Relaxed point defects in LaZnSbO (R-3m)

Each is one defect in a periodic cell, named by the atoms that it adds and removes. Nearby atoms may have rearranged, and its site needn't be the most stable one. Unless it was free, the lattice is the bulk crystal's, which may come from another functional.

One O vacancy (La14O13Sb14Zn14, charge +1, atomic moments summing to 0.3 μB), relaxed in r2SCAN:
55
Lattice="-10.6787 -3.6992 0 -8.543 7.3984 0 -2.1357 -1.2331 -11.1993" pbc="T T T"
O -4.249 -0.087 -10.409
O -14.885 3.758 -10.398
O -10.783 3.757 -10.42
O -10.735 -3.716 -10.347
O -17.083 0.009 -10.312
O -8.514 -0.033 -10.338
O -12.8 0.064 -10.338
La -12.801 -2.501 -9.737
La -8.523 -2.458 -9.732
La -19.218 1.241 -9.737
La -14.94 1.215 -9.724
La -10.695 1.218 -9.73
La -6.416 1.222 -9.731
La -12.813 4.921 -9.681
Sb -14.937 -1.293 -7.44
Sb -10.668 -1.281 -7.43
Sb -6.388 -1.247 -7.416
Sb -17.094 2.439 -7.431
Sb -8.565 2.442 -7.435
Sb -12.795 2.456 -7.42
Sb -10.672 6.139 -7.42
Zn -12.805 -0.022 -6.606
Zn -8.536 -0.021 -6.556
Zn -14.952 3.68 -6.592
Zn -6.395 3.659 -6.617
Zn -10.671 -3.727 -6.496
Zn -4.25 -0.035 -6.488
Zn -10.665 3.697 -6.49
Zn -14.898 -1.251 -4.653
Zn -10.684 6.184 -4.665
Zn -10.678 -1.229 -4.639
Zn -6.396 -1.184 -4.629
Zn -17.149 2.466 -4.642
Zn -8.576 2.491 -4.639
Zn -12.817 2.557 -4.643
Sb -8.548 0.03 -3.767
Sb -12.798 0.083 -3.815
Sb -15.009 3.724 -3.803
Sb -6.372 3.678 -3.824
Sb -10.719 -3.684 -3.7
Sb -4.236 0.006 -3.694
Sb -10.678 3.766 -3.696
La -8.572 -2.45 -1.46
La -12.815 -2.235 -1.507
La -6.395 1.215 -1.455
La -10.66 1.271 -1.454
La -13.006 4.826 -1.505
La -8.343 4.831 -1.512
La -14.947 1.241 -1.44
O -6.456 -1.288 -0.851
O -10.686 -1.156 -0.855
O -17.047 2.413 -0.856
O -8.468 2.448 -0.852
O -4.248 2.51 -0.85
O -12.853 2.454 -0.847

One Sb vacancy (La14O14Sb13Zn14, charge -3), relaxed in r2SCAN:
55
Lattice="-10.6787 -3.6992 0 -8.543 7.3984 0 -2.1357 -1.2331 -11.1993" pbc="T T T"
O -10.668 -3.692 -10.362
O -4.309 0.045 -10.36
O -17.064 -0.006 -10.281
O -12.809 0.043 -10.291
O -8.53 0.009 -10.283
O -14.961 3.681 -10.297
O -10.685 3.711 -10.34
La -12.8 -2.516 -9.745
La -8.509 -2.475 -9.69
La -19.209 1.242 -9.742
La -14.941 1.224 -9.659
La -10.685 1.186 -9.699
La -6.425 1.257 -9.711
La -12.827 4.928 -9.721
Sb -6.355 -1.133 -7.35
Sb -14.85 -1.527 -7.308
Sb -10.719 -1.469 -7.335
Sb -17.178 2.411 -7.341
Sb -12.658 2.597 -7.314
Sb -8.805 2.664 -7.304
Zn -11.445 -4.256 -7.109
Zn -3.498 -0.589 -7.117
Zn -10.726 4.76 -6.996
Zn -14.985 3.701 -6.694
Zn -12.802 0.023 -6.648
Zn -8.648 0.02 -6.627
Zn -6.386 3.542 -6.635
Zn -10.67 6.195 -4.864
Zn -10.673 -1.298 -4.591
Zn -6.322 -1.186 -4.641
Zn -4.256 2.411 -4.58
Zn -17.146 2.51 -4.624
Zn -12.74 2.529 -4.586
Zn -8.613 2.523 -4.583
Sb -12.796 0.034 -3.765
Sb -8.528 0.019 -3.789
Sb -14.946 3.717 -3.775
Sb -6.394 3.713 -3.772
Sb -10.714 -3.718 -3.665
Sb -4.211 -0.017 -3.674
Sb -10.673 3.795 -3.656
La -8.538 -2.465 -1.474
La -2.133 1.223 -1.467
La -14.931 1.245 -1.436
La -6.386 1.229 -1.436
La -10.673 1.267 -1.433
La -12.809 4.95 -1.443
La -8.565 4.961 -1.448
O -10.649 -1.203 -0.838
O -6.396 -1.218 -0.803
O -12.829 2.422 -0.78
O -8.514 2.392 -0.799
O -17.016 2.457 -0.841
O -4.316 2.518 -0.812
O -10.677 6.176 -0.81

One Sb vacancy (La14O14Sb13Zn14, charge +1), relaxed in r2SCAN:
55
Lattice="-10.6787 -3.6992 0 -8.543 7.3984 0 -2.1357 -1.2331 -11.1993" pbc="T T T"
O -10.758 -3.75 -10.324
O -17.102 0.004 -10.345
O -12.813 -0.008 -10.335
O -8.544 -0.001 -10.321
O -4.186 -0.026 -10.315
O -14.95 3.722 -10.318
O -10.679 3.804 -10.314
La -12.808 -2.424 -9.791
La -19.186 1.202 -9.784
La -12.853 4.92 -9.773
La -8.526 -2.474 -9.725
La -14.94 1.24 -9.735
La -10.682 1.207 -9.732
La -6.409 1.25 -9.735
Sb -10.71 -1.363 -7.394
Sb -14.843 -1.318 -7.39
Sb -6.327 -1.169 -7.401
Sb -17.169 2.383 -7.404
Sb -8.647 2.515 -7.4
Sb -12.766 2.569 -7.392
Zn -10.94 -3.917 -6.594
Zn -3.984 -0.153 -6.585
Zn -6.379 3.576 -6.553
Zn -15.017 3.725 -6.571
Zn -10.671 4.074 -6.623
Zn -8.582 -0.008 -6.502
Zn -12.752 0.058 -6.518
Zn -10.689 6.154 -5.139
Zn -14.952 -1.263 -4.603
Zn -10.671 -1.264 -4.604
Zn -6.386 -1.197 -4.623
Zn -17.103 2.464 -4.62
Zn -12.795 2.474 -4.602
Zn -8.591 2.476 -4.616
Sb -10.765 -3.748 -3.836
Sb -12.807 0.013 -3.751
Sb -8.54 0.011 -3.751
Sb -4.177 -0.042 -3.825
Sb -14.964 3.722 -3.783
Sb -6.41 3.688 -3.762
Sb -10.68 3.815 -3.822
La -8.55 -2.47 -1.452
La -14.943 1.242 -1.476
La -2.124 1.234 -1.45
La -10.679 1.268 -1.47
La -12.821 4.935 -1.458
La -6.396 1.234 -1.436
La -8.544 4.945 -1.444
O -10.663 -1.209 -0.885
O -17.067 2.454 -0.883
O -6.428 -1.25 -0.828
O -4.256 2.42 -0.834
O -12.798 2.484 -0.838
O -8.541 2.483 -0.834
O -10.705 6.151 -0.846

One Sb vacancy (La14O14Sb13Zn14, charge -1), loosely relaxed in r2SCAN:
55
Lattice="-10.6787 -3.6992 0 -8.543 7.3984 0 -2.1357 -1.2331 -11.1993" pbc="T T T"
O -10.607 -3.656 -10.406
O -17.026 0.008 -10.318
O -8.497 0.031 -10.306
O -4.239 0.046 -10.322
O -12.78 0.068 -10.31
O -14.933 3.707 -10.302
O -10.641 3.727 -10.318
La -12.762 -2.465 -9.767
La -19.194 1.26 -9.765
La -8.491 -2.459 -9.735
La -10.646 1.209 -9.705
La -14.919 1.283 -9.699
La -6.368 1.273 -9.74
La -12.689 5.002 -9.729
Zn -10.404 6.345 -7.548
Sb -10.669 -1.471 -7.4
Sb -14.829 -1.274 -7.355
Sb -17.248 2.495 -7.395
Sb -8.592 2.524 -7.362
Sb -6.265 -1.159 -7.346
Sb -12.698 2.584 -7.348
Zn -17.022 -0.011 -6.596
Zn -12.654 0.029 -6.568
Zn -8.593 -0.046 -6.566
Zn -15.015 3.675 -6.632
Zn -10.616 4.022 -6.486
Zn -3.973 -0.076 -6.445
Zn -10.68 6.169 -4.973
Zn -10.664 -1.334 -4.692
Zn -17.149 2.514 -4.698
Zn -14.913 -1.243 -4.573
Zn -6.378 -1.183 -4.569
Zn -12.772 2.501 -4.576
Zn -8.547 2.505 -4.58
Sb -10.758 -3.753 -3.794
Sb -12.754 0.019 -3.761
Sb -8.568 0.017 -3.774
Sb -14.958 3.712 -3.788
Sb -6.371 3.728 -3.77
Sb -4.203 -0.009 -3.693
Sb -10.661 3.783 -3.7
La -8.538 -2.463 -1.487
La -6.378 1.249 -1.432
La -14.905 1.251 -1.437
La -10.658 1.281 -1.424
La -2.083 1.256 -1.446
La -12.787 4.962 -1.416
La -8.505 4.963 -1.437
O -10.647 -1.204 -0.869
O -17.046 2.461 -0.867
O -6.346 -1.197 -0.847
O -8.493 2.443 -0.826
O -12.791 2.48 -0.821
O -4.252 2.493 -0.838
O -10.637 6.19 -0.798

One Sb vacancy (La14O14Sb13Zn14, charge -2, atomic moments summing to 0.5 μB), relaxed in r2SCAN:
55
Lattice="-10.6787 -3.6992 0 -8.543 7.3984 0 -2.1357 -1.2331 -11.1993" pbc="T T T"
O -10.619 -3.664 -10.39
O -17.023 0.009 -10.306
O -8.491 0.022 -10.31
O -12.785 0.091 -10.306
O -4.27 0.057 -10.326
O -14.943 3.709 -10.305
O -10.64 3.713 -10.318
La -12.775 -2.487 -9.734
La -8.493 -2.46 -9.725
La -10.641 1.195 -9.694
La -19.204 1.252 -9.724
La -14.917 1.286 -9.679
La -6.364 1.269 -9.729
La -12.685 5.015 -9.704
Zn -10.491 6.273 -7.575
Sb -10.69 -1.486 -7.401
Sb -14.839 -1.224 -7.371
Sb -6.269 -1.188 -7.35
Sb -17.194 2.534 -7.395
Sb -8.52 2.453 -7.368
Sb -12.606 2.608 -7.336
Zn -8.584 -0.108 -6.597
Zn -3.945 -0.06 -6.557
Zn -17.004 0.029 -6.623
Zn -12.648 0.063 -6.615
Zn -14.939 3.648 -6.632
Zn -10.457 4.034 -6.494
Zn -10.683 6.173 -4.995
Zn -10.695 -1.327 -4.693
Zn -17.176 2.543 -4.702
Zn -14.94 -1.251 -4.588
Zn -6.389 -1.174 -4.576
Zn -12.783 2.512 -4.573
Zn -8.56 2.506 -4.579
Sb -10.779 -3.745 -3.768
Sb -12.783 0.025 -3.767
Sb -8.588 0.015 -3.775
Sb -14.975 3.72 -3.775
Sb -6.387 3.745 -3.775
Sb -4.216 -0.009 -3.706
Sb -10.672 3.784 -3.68
La -8.55 -2.463 -1.47
La -6.384 1.247 -1.44
La -14.912 1.259 -1.424
La -10.66 1.277 -1.418
La -2.1 1.256 -1.449
La -12.788 4.965 -1.415
La -8.508 4.967 -1.431
O -10.66 -1.216 -0.848
O -6.36 -1.203 -0.843
O -8.493 2.432 -0.819
O -17.044 2.464 -0.844
O -12.796 2.479 -0.812
O -4.262 2.502 -0.837
O -10.634 6.193 -0.782

One La vacancy (La13O14Sb14Zn14, charge -3), loosely relaxed in r2SCAN:
55
Lattice="-10.6787 -3.6992 0 -8.543 7.3984 0 -2.1357 -1.2331 -11.1993" pbc="T T T"
O -4.278 0.601 -10.412
O -15.479 3.375 -10.405
O -10.16 3.417 -10.423
O -10.641 -3.662 -10.313
O -17.091 0.002 -10.331
O -12.821 -0.042 -10.318
O -8.596 0.035 -10.315
La -19.183 1.214 -9.753
La -6.411 1.274 -9.76
La -8.578 -2.506 -9.73
La -12.823 -2.42 -9.74
La -14.982 1.204 -9.746
La -10.642 1.222 -9.739
Sb -6.299 -1.3 -7.586
Sb -12.804 2.497 -7.501
Sb -10.719 6.113 -7.518
Sb -10.662 -1.246 -7.387
Sb -8.515 2.443 -7.37
Sb -14.937 -1.223 -7.34
Sb -17.095 2.458 -7.336
Zn -10.762 -3.736 -6.558
Zn -8.41 -0.076 -6.63
Zn -4.251 -0.016 -6.586
Zn -14.911 3.708 -6.575
Zn -10.676 3.694 -6.579
Zn -12.781 0.071 -6.536
Zn -6.402 3.702 -6.459
Zn -6.414 -1.225 -4.804
Zn -12.814 2.417 -4.72
Zn -10.683 6.185 -4.724
Zn -10.694 -1.236 -4.644
Zn -17.076 2.518 -4.582
Zn -8.586 2.481 -4.622
Zn -4.333 2.473 -4.579
Sb -8.534 0 -3.808
Sb -4.297 -0.008 -3.77
Sb -14.895 3.742 -3.759
Sb -10.716 3.726 -3.758
Sb -10.697 -3.684 -3.72
Sb -12.837 -0.031 -3.718
Sb -6.464 3.754 -3.682
La -10.683 1.203 -1.451
La -14.946 1.251 -1.467
La -8.509 -2.441 -1.441
La -2.149 1.156 -1.359
La -6.44 1.25 -1.438
La -12.761 4.984 -1.354
La -8.64 4.981 -1.359
O -10.704 6.167 -0.976
O -10.558 -1.246 -0.874
O -6.428 -1.128 -0.87
O -12.77 2.354 -0.875
O -8.631 2.372 -0.874
O -4.389 2.467 -0.881
O -16.989 2.579 -0.875

One Zn vacancy (La14O14Sb14Zn13, charge -2), relaxed in r2SCAN:
55
Lattice="-10.6787 -3.6992 0 -8.543 7.3984 0 -2.1357 -1.2331 -11.1993" pbc="T T T"
O -10.662 -3.687 -10.388
O -17.075 -0.004 -10.351
O -12.815 0.034 -10.37
O -8.536 -0.005 -10.368
O -4.304 0.034 -10.359
O -10.67 3.664 -10.365
O -14.973 3.686 -10.345
La -12.812 -2.49 -9.771
La -8.541 -2.482 -9.766
La -19.232 1.232 -9.756
La -10.669 1.212 -9.776
La -6.406 1.226 -9.755
La -14.94 1.227 -9.745
La -12.793 4.923 -9.739
Sb -10.669 6.147 -7.542
Sb -14.941 -1.288 -7.425
Sb -10.668 -1.291 -7.424
Sb -6.378 -1.24 -7.419
Sb -12.768 2.447 -7.417
Sb -17.097 2.456 -7.427
Sb -8.566 2.45 -7.417
Zn -12.803 -0.027 -6.57
Zn -8.535 -0.024 -6.567
Zn -14.931 3.676 -6.583
Zn -6.395 3.68 -6.591
Zn -10.752 -3.776 -6.484
Zn -4.169 -0.07 -6.484
Zn -10.661 3.787 -6.481
Zn -10.683 -1.31 -4.569
Zn -6.347 -1.146 -4.568
Zn -4.31 2.403 -4.571
Zn -12.733 2.504 -4.571
Zn -8.641 2.519 -4.565
Zn -17.143 2.556 -4.576
Sb -10.842 -3.781 -3.793
Sb -4.114 -0.064 -3.793
Sb -12.83 0.014 -3.781
Sb -8.56 0.023 -3.781
Sb -14.934 3.735 -3.792
Sb -6.42 3.738 -3.797
Sb -10.687 3.908 -3.78
La -8.575 -2.478 -1.512
La -14.951 1.242 -1.463
La -6.373 1.218 -1.509
La -2.131 1.237 -1.477
La -10.682 1.284 -1.501
La -12.81 4.95 -1.473
La -8.552 4.926 -1.48
O -10.67 -1.269 -0.876
O -6.377 -1.221 -0.878
O -8.54 2.444 -0.886
O -17.07 2.462 -0.87
O -12.819 2.45 -0.864
O -4.286 2.474 -0.873
O -10.67 6.165 -0.822

One interstitial O atom (La14O15Sb14Zn14, charge -2), loosely relaxed in r2SCAN:
57
Lattice="-10.6787 -3.6992 0 -8.543 7.3984 0 -2.1357 -1.2331 -11.1993" pbc="T T T"
O -6.421 -1.338 -11.002
O -10.769 -3.814 -10.306
O -12.755 -0.067 -10.279
O -17.152 0.17 -10.288
O -14.954 3.417 -10.323
O -10.678 3.614 -10.299
O -8.698 0.014 -10.245
O -4.098 -0.013 -10.235
La -8.379 -2.447 -9.773
La -6.412 0.846 -9.753
La -12.941 4.935 -9.775
La -12.753 -2.533 -9.694
La -14.994 1.105 -9.732
La -19.238 1.187 -9.721
La -10.724 1.197 -9.7
Sb -14.979 -1.354 -7.466
Sb -10.63 -1.357 -7.418
Sb -17.081 2.401 -7.363
Sb -12.831 2.375 -7.38
Sb -8.51 2.355 -7.411
Sb -10.687 6.017 -7.382
Sb -6.395 -1.396 -7.269
Zn -12.797 -0.13 -6.591
Zn -4.245 -0.086 -6.553
Zn -10.708 -3.8 -6.494
Zn -8.528 -0.083 -6.485
Zn -10.661 3.561 -6.477
Zn -6.393 3.632 -6.521
Zn -14.941 3.544 -6.373
Zn -14.986 -1.185 -4.715
Zn -10.669 -1.255 -4.647
Zn -12.84 2.427 -4.6
Zn -17.099 2.496 -4.553
Zn -8.59 2.506 -4.623
Zn -10.711 6.143 -4.621
Zn -6.429 -1.245 -4.506
Sb -12.824 -0.048 -3.781
Sb -4.281 0.069 -3.78
Sb -10.732 -3.693 -3.712
Sb -8.564 0.031 -3.722
Sb -10.743 3.708 -3.68
Sb -6.419 3.701 -3.727
Sb -14.922 3.705 -3.616
La -8.611 -2.525 -1.409
La -14.931 1.199 -1.374
La -10.689 1.159 -1.397
La -6.355 1.158 -1.354
La -8.526 4.869 -1.41
La -12.817 5.241 -1.357
La -2.221 1.156 -1.329
O -6.591 -1.298 -0.861
O -10.542 6.094 -0.88
O -10.672 -1.261 -0.828
O -12.785 2.084 -0.81
O -17.15 2.404 -0.842
O -8.523 2.423 -0.826
O -4.265 2.554 -0.816

One interstitial Sb atom (La14O14Sb15Zn14, charge +1), loosely relaxed in r2SCAN:
57
Lattice="-10.6787 -3.6992 0 -8.543 7.3984 0 -2.1357 -1.2331 -11.1993" pbc="T T T"
O -12.866 -0.109 -10.393
O -17.151 -0.024 -10.373
O -15.013 3.768 -10.402
O -10.683 -3.69 -10.32
O -8.543 -0.012 -10.341
O -4.288 0.045 -10.322
O -10.633 3.772 -10.31
La -15.04 1.189 -9.899
La -8.559 -2.452 -9.752
La -10.701 1.183 -9.751
La -6.42 1.215 -9.758
La -12.852 -2.466 -9.748
La -19.215 1.237 -9.748
La -12.876 4.933 -9.745
Sb -12.998 2.267 -7.803
Sb -10.741 -1.277 -7.451
Sb -14.995 -1.177 -7.469
Sb -17.126 2.431 -7.497
Sb -6.456 -1.241 -7.401
Sb -8.498 2.385 -7.43
Sb -10.65 6.162 -7.337
Zn -10.744 3.449 -7.229
Zn -14.976 3.627 -6.696
Zn -4.308 0.091 -6.618
Zn -10.617 -3.692 -6.478
Zn -8.625 -0.068 -6.504
Zn -12.827 0.012 -6.521
Zn -6.435 3.724 -6.493
Sb -12.347 4.491 -5.529
Zn -17.11 2.41 -4.767
Zn -10.623 -1.205 -4.706
Zn -15.01 -1.058 -4.73
Zn -8.544 2.451 -4.717
Zn -6.394 -1.136 -4.593
Zn -10.627 6.367 -4.426
Sb -14.991 3.708 -3.853
Sb -12.775 -0.031 -3.793
Sb -4.287 0.21 -3.761
Sb -10.561 -3.63 -3.74
Sb -8.548 0.035 -3.736
Zn -12.71 2.452 -3.724
Sb -6.464 3.736 -3.736
Sb -10.447 3.782 -3.512
La -15.011 1.199 -1.485
La -10.63 1.192 -1.456
La -12.814 5.045 -1.475
La -8.528 -2.429 -1.418
La -2.127 1.247 -1.437
La -6.416 1.26 -1.448
La -8.496 5.027 -1.369
O -12.882 2.456 -0.981
O -10.661 -1.272 -0.864
O -6.436 -1.207 -0.879
O -17.054 2.498 -0.865
O -4.28 2.479 -0.863
O -8.529 2.446 -0.832
O -10.675 6.244 -0.831

One interstitial Sb atom (La14O14Sb15Zn14, charge +3), loosely relaxed in r2SCAN:
57
Lattice="-10.6787 -3.6992 0 -8.543 7.3984 0 -2.1357 -1.2331 -11.1993" pbc="T T T"
O -17.081 -0.01 -10.385
O -8.545 -0.013 -10.363
O -14.943 3.732 -10.357
O -10.689 3.715 -10.351
O -10.677 -3.667 -10.342
O -4.253 -0.035 -10.324
O -12.823 0.053 -10.346
La -8.55 -2.452 -9.77
La -12.795 -2.449 -9.756
La -19.228 1.202 -9.817
La -10.674 1.231 -9.769
La -6.369 1.221 -9.814
La -14.981 1.286 -9.812
La -12.803 4.921 -9.784
Sb -10.678 -1.199 -7.459
Sb -14.92 -1.074 -7.526
Sb -17.226 2.44 -7.516
Sb -8.405 2.381 -7.53
Sb -6.463 -1.209 -7.382
Sb -12.782 2.409 -7.398
Sb -10.583 6.211 -7.369
Zn -4.256 0.203 -6.82
Zn -15.101 3.584 -6.767
Zn -10.467 3.62 -6.764
Zn -6.4 3.725 -6.523
Zn -10.624 -3.578 -6.426
Zn -12.759 -0.023 -6.422
Zn -8.607 0.009 -6.424
Sb -12.81 4.928 -5.623
Zn -14.989 -1.188 -4.816
Zn -17.146 2.349 -4.794
Zn -8.47 2.455 -4.807
Zn -10.679 -1.253 -4.714
Zn -6.61 -1.159 -4.45
Zn -12.816 2.275 -4.373
Zn -10.531 6.283 -4.44
Sb -15.04 3.648 -3.86
Sb -10.609 3.681 -3.853
Sb -4.302 0.068 -3.845
Sb -6.405 3.665 -3.775
Sb -10.534 -3.66 -3.705
Sb -12.83 -0.153 -3.711
Sb -8.676 0.087 -3.699
La -14.956 1.218 -1.469
La -6.406 1.232 -1.458
La -8.532 4.93 -1.468
La -12.815 4.955 -1.462
La -8.538 -2.429 -1.421
La -2.101 1.193 -1.429
La -10.712 1.253 -1.429
O -6.393 -1.252 -0.889
O -17.082 2.434 -0.899
O -4.253 2.421 -0.896
O -12.826 2.518 -0.916
O -8.531 2.483 -0.869
O -10.686 6.146 -0.886
O -10.677 -1.208 -0.843

One interstitial Sb atom (La14O14Sb15Zn14, charge -1), loosely relaxed in r2SCAN:
57
Lattice="-10.6787 -3.6992 0 -8.543 7.3984 0 -2.1357 -1.2331 -11.1993" pbc="T T T"
O -6.474 -1.313 -11.042
O -10.728 -3.737 -10.283
O -12.545 -0.234 -10.299
O -4.102 0.079 -10.256
O -8.754 0.256 -10.321
O -10.678 3.761 -10.302
O -17.243 -0.356 -10.247
Sb -15.607 2.931 -9.911
La -8.838 -2.067 -9.81
La -6.505 0.884 -9.803
La -12.674 -2.645 -9.687
La -14.857 0.146 -9.712
La -19.082 1.144 -9.747
La -10.774 1.356 -9.745
La -12.772 5.092 -9.746
Sb -6.459 -1.526 -7.381
Sb -10.728 -1.237 -7.382
Sb -12.902 2.343 -7.401
Sb -16.924 2.359 -7.377
Sb -8.551 2.358 -7.394
Sb -10.608 5.891 -7.354
Sb -14.965 -1.701 -7.248
Zn -10.645 -3.749 -6.681
Zn -8.493 -0.092 -6.551
Zn -6.345 3.514 -6.634
Zn -12.94 -0.143 -6.526
Zn -4.266 -0.428 -6.445
Zn -10.715 3.435 -6.363
Zn -14.874 3.558 -6.21
Zn -10.646 -1.132 -4.665
Zn -12.76 2.495 -4.654
Zn -6.374 -1.18 -4.641
Zn -14.98 -1.06 -4.643
Zn -8.663 2.602 -4.625
Zn -10.692 6.206 -4.588
Zn -16.924 2.655 -4.328
Sb -10.659 -3.602 -3.89
Sb -12.793 0.055 -3.806
Sb -8.493 0.095 -3.818
Sb -4.262 0.196 -3.791
Sb -6.458 3.845 -3.848
Sb -10.785 3.801 -3.557
Sb -14.745 3.833 -3.519
La -10.562 1.052 -1.457
La -6.438 1.369 -1.485
La -8.538 -2.492 -1.436
La -14.943 1.104 -1.413
La -2.147 1.332 -1.381
La -8.538 4.984 -1.427
La -12.852 5.646 -1.338
O -4.301 2.494 -0.958
O -10.6 -1.369 -0.881
O -6.817 -0.941 -0.919
O -8.559 2.574 -0.89
O -10.475 6.298 -0.871
O -17.077 2.421 -0.831
O -12.728 1.155 -0.721

One interstitial Sb atom (La14O14Sb15Zn14, charge -3), loosely relaxed in r2SCAN:
57
Lattice="-10.6787 -3.6992 0 -8.543 7.3984 0 -2.1357 -1.2331 -11.1993" pbc="T T T"
O -13.712 3.048 -10.785
O -10.746 -2.357 -10.727
O -7.434 3.008 -10.63
O -4.294 0.013 -10.306
O -8.661 0.196 -10.254
O -12.633 -0.022 -10.238
O -10.774 3.537 -10.223
La -12.88 -2.34 -9.779
La -8.72 -2.187 -9.75
La -6.486 1.069 -9.774
La -14.633 1.278 -9.761
La -12.691 4.926 -9.795
La -10.707 1.235 -9.733
La -8.67 4.641 -9.73
Sb -16.999 2.508 -7.681
Sb -15.047 -1.182 -7.5
Sb -10.628 6.198 -7.503
Sb -6.375 -1.356 -7.441
Sb -10.689 -1.167 -7.331
Sb -12.837 2.548 -7.285
Sb -8.534 2.434 -7.247
Zn -10.577 -3.685 -6.686
Zn -4.264 0.034 -6.692
Zn -12.872 0.037 -6.577
Zn -17.127 0.146 -6.566
Zn -8.454 -0.052 -6.49
Zn -10.662 3.747 -6.492
Zn -15.018 3.644 -6.277
Zn -17.038 2.478 -4.913
Zn -15.05 -1.204 -4.71
Zn -10.721 6.11 -4.711
Zn -6.392 -1.395 -4.64
Zn -10.644 -1.272 -4.613
Zn -8.564 2.424 -4.507
Zn -12.942 2.454 -4.521
Sb -10.681 -3.792 -3.931
Sb -12.831 -0.064 -3.866
Sb -4.312 0.011 -3.946
Sb -8.46 -0.062 -3.704
Sb -10.745 3.658 -3.713
Sb -6.444 3.793 -3.736
Sb -15.061 3.654 -3.525
La -8.886 -2.515 -1.458
La -2.172 1.233 -1.46
La -12.657 5.229 -1.46
La -14.78 0.993 -1.448
La -10.614 1.107 -1.425
La -6.33 1.345 -1.423
La -8.69 4.923 -1.424
O -10.901 -1.241 -0.957
O -4.211 2.32 -0.978
O -10.549 6.345 -0.97
O -8.535 2.457 -0.891
O -12.741 1.225 -0.542
O -18.207 3.018 -0.501
O -5.132 -0.458 -0.409
Sb -14.95 3.747 -0.006

One interstitial Sb atom (La14O14Sb15Zn14, charge +2, atomic moments summing to 0.5 μB), loosely relaxed in r2SCAN:
57
Lattice="-10.6787 -3.6992 0 -8.543 7.3984 0 -2.1357 -1.2331 -11.1993" pbc="T T T"
O -17.121 -0.008 -10.378
O -12.851 -0.04 -10.365
O -14.978 3.745 -10.376
O -10.679 -3.686 -10.323
O -8.545 -0.012 -10.347
O -4.273 0.014 -10.321
O -10.665 3.751 -10.313
La -15.014 1.222 -9.868
La -19.218 1.233 -9.773
La -10.68 1.189 -9.757
La -6.394 1.214 -9.774
La -12.855 4.934 -9.759
La -12.842 -2.45 -9.747
La -8.553 -2.455 -9.75
Sb -12.923 2.297 -7.627
Sb -10.727 -1.269 -7.451
Sb -14.969 -1.158 -7.476
Sb -17.16 2.408 -7.504
Sb -8.472 2.378 -7.471
Sb -6.467 -1.243 -7.4
Sb -10.624 6.203 -7.332
Zn -10.657 3.566 -7.22
Zn -4.321 0.113 -6.663
Zn -15.05 3.613 -6.706
Zn -8.629 -0.055 -6.486
Zn -12.802 -0.021 -6.455
Zn -6.423 3.7 -6.491
Zn -10.589 -3.664 -6.441
Sb -12.535 4.598 -5.575
Zn -17.128 2.375 -4.773
Zn -8.525 2.441 -4.772
Zn -10.642 -1.208 -4.707
Zn -15.001 -1.106 -4.737
Zn -6.45 -1.114 -4.571
Zn -10.568 6.338 -4.441
Sb -15.031 3.713 -3.852
Sb -12.798 -0.063 -3.752
Sb -4.27 0.145 -3.788
Sb -10.543 -3.627 -3.718
Sb -8.58 0.054 -3.731
Zn -12.764 2.436 -3.729
Sb -6.454 3.704 -3.742
Sb -10.496 3.754 -3.656
La -15.005 1.195 -1.474
La -12.816 5.026 -1.461
La -8.534 -2.422 -1.413
La -10.645 1.216 -1.441
La -6.411 1.245 -1.449
La -2.12 1.232 -1.43
La -8.518 4.993 -1.403
O -12.859 2.482 -0.971
O -10.661 -1.24 -0.85
O -6.415 -1.226 -0.874
O -17.074 2.47 -0.872
O -4.274 2.464 -0.87
O -10.679 6.202 -0.852
O -8.531 2.457 -0.84

One interstitial La atom (La15O14Sb14Zn14, charge +3), relaxed in r2SCAN:
57
Lattice="-10.6787 -3.6992 0 -8.543 7.3984 0 -2.1357 -1.2331 -11.1993" pbc="T T T"
O -10.677 -3.67 -10.366
O -17.082 0.004 -10.402
O -12.825 0.027 -10.365
O -8.546 -0.017 -10.382
O -14.936 3.73 -10.358
O -10.709 3.72 -10.354
O -4.27 -0.054 -10.344
La -12.796 -2.451 -9.787
La -8.557 -2.453 -9.799
La -19.234 1.209 -9.823
La -10.674 1.225 -9.796
La -6.385 1.213 -9.825
La -14.973 1.265 -9.821
La -12.811 4.914 -9.803
Sb -14.945 -1.072 -7.552
Sb -10.675 -1.228 -7.5
Sb -17.233 2.393 -7.547
Sb -8.397 2.372 -7.548
Sb -6.499 -1.215 -7.415
Sb -12.79 2.354 -7.403
Sb -10.591 6.223 -7.406
Zn -4.286 0.229 -6.872
Zn -15.132 3.557 -6.85
Zn -10.451 3.607 -6.84
Zn -10.612 -3.606 -6.476
Zn -12.771 -0.086 -6.458
Zn -8.626 0.007 -6.475
Zn -6.402 3.706 -6.505
La -12.813 4.935 -5.634
Zn -10.688 -1.236 -4.774
Zn -14.996 -1.132 -4.82
Zn -17.149 2.371 -4.804
Zn -8.455 2.456 -4.808
Zn -6.631 -1.127 -4.427
Zn -12.801 2.249 -4.377
Zn -10.501 6.302 -4.394
Sb -4.293 0.125 -3.868
Sb -15.04 3.65 -3.866
Sb -10.579 3.678 -3.857
Sb -6.414 3.695 -3.773
Sb -10.528 -3.622 -3.731
Sb -12.821 -0.156 -3.722
Sb -8.693 0.099 -3.727
La -14.969 1.221 -1.483
La -6.415 1.246 -1.475
La -8.53 4.924 -1.473
La -12.814 4.957 -1.465
La -8.529 -2.437 -1.445
La -2.113 1.207 -1.45
La -10.703 1.256 -1.442
O -10.68 -1.235 -0.869
O -6.379 -1.248 -0.917
O -17.089 2.439 -0.902
O -4.263 2.445 -0.903
O -12.817 2.522 -0.927
O -8.539 2.485 -0.889
O -10.69 6.143 -0.914
